Relaxed structures: Pm-3n Nb3Ge(111) on P63/m Si3N4(0001)

1 cell of Nb3Ge(111) on 1 of Si3N4(0001), with [1-10] along [11-20]; the film is strained by +4.6% and +4.6% in the plane and −3.7% along its normal. The learned potential PET-MAD placed the film on the substrate, for up to three pairs of terminations. DFT then relaxed up to 6 Å on each side of the interface, with the rest of the substrate held and the rest of the film rigid, and the same atoms of each slab alone.

The interface (8 Ge, 52 N, 24 Nb and 39 Si atoms), relaxed in r2SCAN+rVV10:
123
Lattice="7.5971 0 0 -3.7985 6.5793 0 0 0 43.2" pbc="T T F"
N -0.004 4.39 6.726
N 5.223 0.261 6.919
N 1.411 1.934 6.926
N 4.756 4.396 6.923
Si 0.042 2.711 7.192
Si -1.481 5.187 7.194
Si 1.431 5.266 7.189
Si 5.189 1.179 8.324
Si 2.226 1.498 8.325
Si 3.978 3.906 8.326
N 3.799 2.194 8.382
N -1.04 2.274 8.422
N 2.345 4.546 8.423
N -1.315 6.343 8.424
N 5.251 0.237 9.845
N 1.377 1.915 9.845
N -0.002 4.386 9.843
N 4.764 4.431 9.846
Si -0.185 2.654 9.896
Si 1.59 5.095 9.898
Si -1.41 5.412 9.899
Si 5.178 1.157 11.308
Si 2.211 1.518 11.307
N -1.023 2.185 11.321
N 3.799 2.193 11.312
Si 4.006 3.905 11.308
N 2.416 4.599 11.321
N -1.394 6.373 11.322
N 5.205 0.201 12.764
N 1.37 1.972 12.764
Si -0.215 2.672 12.764
N 0 4.386 12.764
N 4.821 4.407 12.764
Si 1.592 5.057 12.764
Si -1.377 5.43 12.764
Si 5.176 1.149 14.215
Si 2.206 1.522 14.215
N -1.022 2.172 14.215
N 3.799 2.193 14.215
Si 4.014 3.907 14.215
N 2.428 4.608 14.215
N -1.406 6.378 14.215
N 5.205 0.201 15.666
N 1.37 1.972 15.666
Si -0.215 2.672 15.666
N 0 4.386 15.666
N 4.821 4.407 15.666
Si 1.592 5.057 15.666
Si -1.377 5.43 15.666
Si 5.176 1.149 17.118
Si 2.206 1.522 17.118
N -1.022 2.172 17.118
N 3.799 2.193 17.118
Si 4.014 3.907 17.118
N 2.428 4.608 17.118
N -1.406 6.378 17.118
N 5.205 0.201 18.569
N 1.37 1.972 18.569
Si -0.215 2.672 18.569
N 0 4.386 18.569
N 4.821 4.407 18.569
Si 1.592 5.057 18.569
Si -1.377 5.43 18.569
Si 5.182 1.153 20.018
Si 2.206 1.514 20.018
N -1.018 2.18 20.023
N 3.798 2.192 20.034
Si 4.006 3.911 20.017
N 2.419 4.608 20.024
N -1.401 6.37 20.024
N 5.212 0.208 21.463
N 1.373 1.962 21.464
Si -0.21 2.67 21.483
N 0 4.386 21.519
N 4.811 4.41 21.462
Si 1.59 5.062 21.483
Si -1.381 5.426 21.484
Si 5.164 1.151 22.92
Si 2.214 1.532 22.92
N -1.068 2.207 22.919
Si 4.019 3.897 22.919
N 2.422 4.552 22.919
N -1.355 6.401 22.919
N 3.799 2.194 23.01
N 5.221 0.129 24.291
N 1.299 1.995 24.29
N 4.875 4.456 24.291
Si -0.313 2.66 24.428
Si 1.652 4.979 24.427
Si -1.34 5.521 24.428
N 0 4.387 24.511
Nb 5.837 0.411 26.137
Nb 1.237 1.319 26.136
Nb 4.324 4.841 26.139
Ge 3.798 2.187 26.947
Nb -0.883 2.688 27.337
Nb 1.913 4.466 27.336
Nb -1.029 5.999 27.342
Ge -3.795 6.576 28.264
Nb 4.722 0.473 28.873
Nb 1.85 2.245 28.872
Nb 4.822 3.849 28.872
Ge 0 4.384 29.543
Nb -0.978 1.7 30.212
Nb 2.811 4.877 30.213
Nb -1.836 6.572 30.218
Ge 3.8 2.188 30.971
Nb 0.939 2.687 31.678
Nb -1.938 4.411 31.68
Nb 0.991 6.046 31.681
Ge 3.798 6.577 32.404
Nb 5.777 2.182 33.148
Nb 2.805 0.479 33.151
Nb 2.815 3.903 33.151
Ge 0.003 4.382 33.736
Nb 0.892 1.723 34.583
Nb -2.742 4.933 34.58
Nb 1.853 6.481 34.578
Ge 3.804 2.187 35.065
Nb -1.067 2.844 35.819
Nb 1.874 4.218 35.819
Nb -0.803 6.075 35.821
Ge 3.8 6.565 36.441

The strained slab of Pm-3n Nb3Ge(111) alone (8 Ge and 24 Nb atoms), relaxed in r2SCAN+rVV10:
32
Lattice="7.5971 0 0 -3.7985 6.5793 0 0 0 24" pbc="T T F"
Nb 5.945 0.283 6.868
Nb 1.096 1.261 6.866
Nb 4.367 4.97 6.87
Ge 3.803 2.173 7.471
Nb -0.786 2.583 8.148
Nb 1.944 4.58 8.152
Nb -1.148 5.947 8.151
Ge 3.804 6.562 9.021
Nb 4.769 0.464 9.485
Nb 1.84 2.195 9.482
Nb 4.802 3.865 9.483
Ge 0.004 4.368 10.29
Nb 6.61 1.686 10.955
Nb 2.825 4.851 10.96
Nb -1.828 6.572 10.959
Ge 3.807 2.178 11.668
Nb 0.946 2.677 12.376
Nb -1.931 4.401 12.378
Nb 0.998 6.035 12.378
Ge 3.805 6.566 13.101
Nb 2.812 0.469 13.848
Nb 5.784 2.172 13.846
Nb 2.822 3.892 13.848
Ge 0.01 4.372 14.434
Nb 0.898 1.713 15.28
Nb -2.736 4.922 15.278
Nb 1.86 6.47 15.276
Ge 3.811 2.177 15.763
Nb -1.06 2.833 16.516
Nb 1.881 4.208 16.516
Nb -0.796 6.064 16.519
Ge 3.807 6.555 17.138

The interface (8 Ge, 52 N, 24 Nb and 39 Si atoms), relaxed in r2SCAN+rVV10:
123
Lattice="7.5971 0 0 -3.7985 6.5793 0 0 0 43.2" pbc="T T F"
N -0.004 4.39 6.905
N 5.223 0.261 7.098
N 1.411 1.934 7.105
N 4.756 4.396 7.102
Si 0.042 2.711 7.371
Si -1.481 5.187 7.373
Si 1.431 5.266 7.368
Si 5.189 1.179 8.503
Si 2.226 1.498 8.504
Si 3.978 3.906 8.505
N 3.799 2.194 8.561
N -1.04 2.274 8.601
N 2.345 4.546 8.602
N -1.315 6.343 8.603
N 5.251 0.237 10.024
N 1.377 1.915 10.024
N -0.002 4.386 10.022
N 4.764 4.431 10.025
Si -0.185 2.654 10.075
Si 1.59 5.095 10.077
Si -1.41 5.412 10.078
Si 5.178 1.157 11.487
Si 2.211 1.518 11.486
N -1.023 2.185 11.5
N 3.799 2.193 11.491
Si 4.006 3.905 11.487
N 2.416 4.599 11.5
N -1.394 6.373 11.501
N 5.205 0.201 12.943
N 1.37 1.972 12.943
Si -0.215 2.672 12.943
N 0 4.386 12.943
N 4.821 4.407 12.943
Si 1.592 5.057 12.943
Si -1.377 5.43 12.943
Si 5.176 1.149 14.394
Si 2.206 1.522 14.394
N -1.022 2.172 14.394
N 3.799 2.193 14.394
Si 4.014 3.907 14.394
N 2.428 4.608 14.394
N -1.406 6.378 14.394
N 5.205 0.201 15.845
N 1.37 1.972 15.845
Si -0.215 2.672 15.845
N 0 4.386 15.845
N 4.821 4.407 15.845
Si 1.592 5.057 15.845
Si -1.377 5.43 15.845
Si 5.176 1.149 17.297
Si 2.206 1.522 17.297
N -1.022 2.172 17.297
N 3.799 2.193 17.297
Si 4.014 3.907 17.297
N 2.428 4.608 17.297
N -1.406 6.378 17.297
N 5.205 0.201 18.748
N 1.37 1.972 18.748
Si -0.215 2.672 18.748
N 0 4.386 18.748
N 4.821 4.407 18.748
Si 1.592 5.057 18.748
Si -1.377 5.43 18.748
Si 5.182 1.146 20.215
Si 2.201 1.523 20.212
N -1.013 2.17 20.209
N 3.799 2.187 20.229
Si 4.017 3.901 20.2
N 2.433 4.606 20.183
N -1.41 6.379 20.186
N 4.838 4.383 21.645
Si 1.6 5.055 21.625
Si -1.38 5.432 21.625
N 5.217 0.2 21.671
N 1.38 1.976 21.672
Si -0.206 2.67 21.663
N 0.002 4.39 21.67
N 2.458 4.525 23.016
N -1.38 6.423 23.037
N -1.049 2.172 23.115
Si 4.058 3.881 23.122
Si 5.19 1.099 23.175
Si 2.208 1.568 23.165
N 3.83 2.168 23.249
N 4.864 4.487 24.519
Si 1.658 4.946 24.47
Si -1.336 5.485 24.469
N 5.381 0.096 24.564
N 1.358 2.107 24.573
Si -0.25 2.66 24.553
N -0.002 4.374 24.556
Ge 2.688 0.363 26.267
Nb 4.211 4.465 26.448
Nb 1.748 3.124 26.493
Nb 2.036 6.437 26.577
Ge -1.07 2.515 27.235
Nb 0.753 0.076 28.025
Nb 3.61 1.992 27.991
Nb 0.016 5.223 28.001
Ge 2.663 4.656 28.749
Nb 5.547 0.813 29.32
Nb 0.883 2.435 29.302
Nb -2.061 4.17 29.288
Ge 2.725 0.285 30.102
Nb 3.698 2.997 30.769
Nb 0.75 4.657 30.752
Nb 3.683 6.365 30.766
Ge -1.081 2.488 31.478
Nb 4.669 0.281 32.184
Nb 1.747 1.985 32.186
Nb -2.064 5.186 32.186
Ge 2.716 4.679 32.884
Nb -0.132 0.78 33.675
Nb 4.565 2.517 33.676
Nb -0.08 4.163 33.672
Ge 2.718 0.296 34.132
Nb 1.87 2.914 35.085
Nb 4.672 4.831 35.09
Nb 1.612 6.288 35.088
Ge -1.076 2.494 35.664
Nb 1.01 0.555 36.286
Nb 3.803 1.638 36.286
Nb -0.455 5.263 36.285

The strained slab of Pm-3n Nb3Ge(111) alone (8 Ge and 24 Nb atoms), relaxed in r2SCAN+rVV10:
32
Lattice="7.5971 0 0 -3.7985 6.5793 0 0 0 24" pbc="T T F"
Ge 2.712 0.282 6.953
Nb 1.654 3.282 7.512
Nb 4.457 4.468 7.512
Nb 2.023 6.298 7.514
Ge -1.088 2.483 8.181
Nb 0.77 0.149 8.78
Nb 3.559 2.049 8.775
Nb 0.009 5.252 8.776
Ge 2.714 4.677 9.638
Nb 5.512 0.79 10.17
Nb 0.876 2.466 10.171
Nb -2.054 4.194 10.176
Ge 2.713 0.29 10.949
Nb 3.704 2.975 11.632
Nb 0.751 4.665 11.636
Nb 3.687 6.377 11.635
Ge -1.085 2.481 12.332
Nb 4.665 0.274 13.039
Nb 1.742 1.978 13.04
Nb -2.069 5.179 13.041
Ge 2.712 4.672 13.739
Nb -0.136 0.774 14.529
Nb 4.56 2.51 14.531
Nb -0.085 4.157 14.526
Ge 2.714 0.289 14.986
Nb 1.866 2.907 15.939
Nb 4.668 4.824 15.945
Nb 1.608 6.281 15.943
Ge -1.08 2.487 16.518
Nb 1.006 0.548 17.141
Nb 3.799 1.631 17.14
Nb -0.46 5.256 17.139
